Relaxed surfaces of BNC2Be4 (R-3m)

Miller indices refer to the conventional cell with roughly a = 3.0 Å, c = 22.8 Å. A slab's termination, or an adsorbate's site, needn't be the most stable one. Unless it was free, the lattice is the bulk crystal's, which may come from another functional.

A (01-12) slab (4 B, 16 Be, 8 C and 4 N atoms), relaxed in r2SCAN:
32
Lattice="3.0453 0 0 0 7.9022 0 0 0 22.5176" pbc="T T F"
Be 1.523 1.096 7.135
Be 0 3.777 7.19
C 0 5.463 7.182
B 0 6.863 7.188
C 0 0.406 7.469
N 1.523 2.809 7.669
Be 1.523 5.3 8.029
Be 0 1.935 8.323
Be 0 7.78 9.249
Be 1.523 3.184 9.391
C 1.523 4.805 9.8
B 1.523 6.19 10.004
N 0 2.278 10.069
C 1.523 7.593 10.117
Be 0 4.403 10.6
Be 1.523 1.309 10.66
Be 0 2.486 11.858
Be 1.523 7.294 11.917
N 1.523 1.517 12.449
C 0 4.104 12.401
B 0 5.507 12.513
C 0 6.892 12.718
Be 0 0.611 13.126
Be 1.523 3.917 13.268
Be 1.523 1.86 14.195
Be 0 6.396 14.488
N 0 0.986 14.849
C 1.523 3.389 15.049
Be 1.523 0.018 15.328
B 1.523 4.834 15.329
C 1.523 6.233 15.336
Be 0 2.698 15.383

A (11-26) slab (8 B, 32 Be, 16 C and 8 N atoms), relaxed in r2SCAN:
64
Lattice="5.2747 0 0 1.7582 8.2842 0 0 0 25.6188" pbc="T T F"
Be 1.138 2.043 6.973
C 1.555 3.583 7.163
B 1.563 4.994 7.443
Be 3.049 3.384 7.814
Be 2.27 7.754 7.762
N 0.697 0.978 8.015
C 1.668 6.297 8.01
Be 4.44 1.286 8.684
Be 0.775 2.923 8.786
Be 5.492 6.884 8.805
C 4.284 3.08 8.851
B 4.352 4.481 9.233
N 3.434 0.208 9.455
Be 1.728 0.874 9.598
C 4.357 5.839 9.632
Be 2.563 5.96 9.643
C 1.687 2.524 10.229
Be 3.417 2.403 10.308
Be 4.288 7.369 10.526
B 1.699 3.875 10.667
N 2.693 8.043 10.899
Be 4.391 0.304 10.977
C 1.756 5.233 11.055
Be 5.265 5.38 11.188
Be 0.858 1.654 11.584
C 4.37 1.883 11.681
Be 1.817 6.778 11.814
B 4.414 3.228 12.108
N 5.28 7.357 12.115
C 4.394 4.581 12.494
Be 3.474 8.08 12.462
Be 2.644 4.751 12.569
Be 3.51 1.183 13.05
C 1.76 1.352 13.125
Be 4.438 6.138 13.157
B 1.74 2.706 13.511
N 2.632 6.861 13.504
Be 6.095 7.44 13.805
C 1.784 4.05 13.938
Be 5.295 4.279 14.035
Be 0.889 0.553 14.431
C 4.398 0.701 14.564
Be 1.763 5.629 14.642
N 5.219 6.174 14.72
B 4.454 2.058 14.952
Be 3.624 6.849 15.093
Be 2.736 3.53 15.311
C 4.467 3.409 15.389
C 1.797 0.094 15.986
Be 4.426 5.06 16.021
Be 5.349 8.257 15.976
N 2.72 5.725 16.164
B 1.801 1.452 16.386
C 1.87 2.853 16.768
Be 5.379 3.011 16.833
Be 2.42 7.333 16.813
Be 1.714 4.647 16.935
N 5.457 4.955 17.604
C 6.244 7.921 17.609
Be 3.104 2.549 17.805
Be 5.642 6.464 17.857
B 4.591 0.939 18.176
C 4.598 2.35 18.456
Be 5.016 3.89 18.646

A (10-11) slab (8 B, 32 Be, 16 C and 8 N atoms), relaxed in r2SCAN:
64
Lattice="6.0907 0 0 -1.5227 7.7542 0 0 0 23.9013" pbc="T T F"
Be 1.511 2.289 6.952
N 1.403 3.912 7.109
Be 4.63 1.762 7.24
Be 1.357 5.428 7.202
C 3.067 1.894 7.59
B 2.98 0.459 7.716
C 0.088 1.564 7.664
B 0.041 0.077 7.811
Be 2.72 3.559 8.016
C 1.478 6.842 8.003
Be 0.245 3.399 8.101
C 4.543 6.468 8.172
Be 4.549 4.943 8.941
Be 0.025 6.64 8.996
Be 2.952 6.629 8.957
N -0.18 4.04 9.549
N 3.174 4.002 9.544
Be -0.015 1.764 9.571
Be 3.08 2.045 9.567
Be 1.413 3.496 10.327
C 4.565 1.672 10.445
C 1.535 1.776 10.399
Be 4.583 3.391 10.447
B 4.532 0.28 10.638
B 1.521 0.375 10.62
C 3.009 6.637 10.78
C -0.03 6.726 10.8
Be 2.89 4.957 10.934
Be 0 5.005 11.001
Be 4.531 6.603 11.708
Be 1.493 6.673 11.686
N 1.472 4.371 11.853
N 4.619 4.28 12.048
Be 1.559 2.048 12.194
Be 4.598 1.978 12.215
Be 0 3.646 12.9
Be 3.201 3.694 12.967
C 0.03 1.925 13.102
C 3.082 2.014 13.122
B 0.002 0.522 13.281
B 3.081 0.617 13.263
Be 1.507 5.26 13.454
C 4.555 6.875 13.502
C 1.526 6.979 13.457
Be 4.678 5.155 13.574
Be 3.011 6.606 14.334
Be 0.015 6.888 14.33
N 0.18 4.611 14.352
N 2.917 4.649 14.357
Be -0.025 2.012 14.905
Be 3.139 2.023 14.944
Be 1.541 3.708 14.96
C 1.548 2.183 15.729
Be -0.245 5.252 15.8
C 4.613 1.809 15.898
Be 3.371 5.093 15.885
B 1.481 0.82 16.09
B 4.634 0.438 16.186
C -0.088 7.087 16.237
C 3.024 6.757 16.312
Be 4.734 3.223 16.699
Be 1.461 6.889 16.661
N 4.688 4.739 16.792
Be 4.58 6.362 16.95
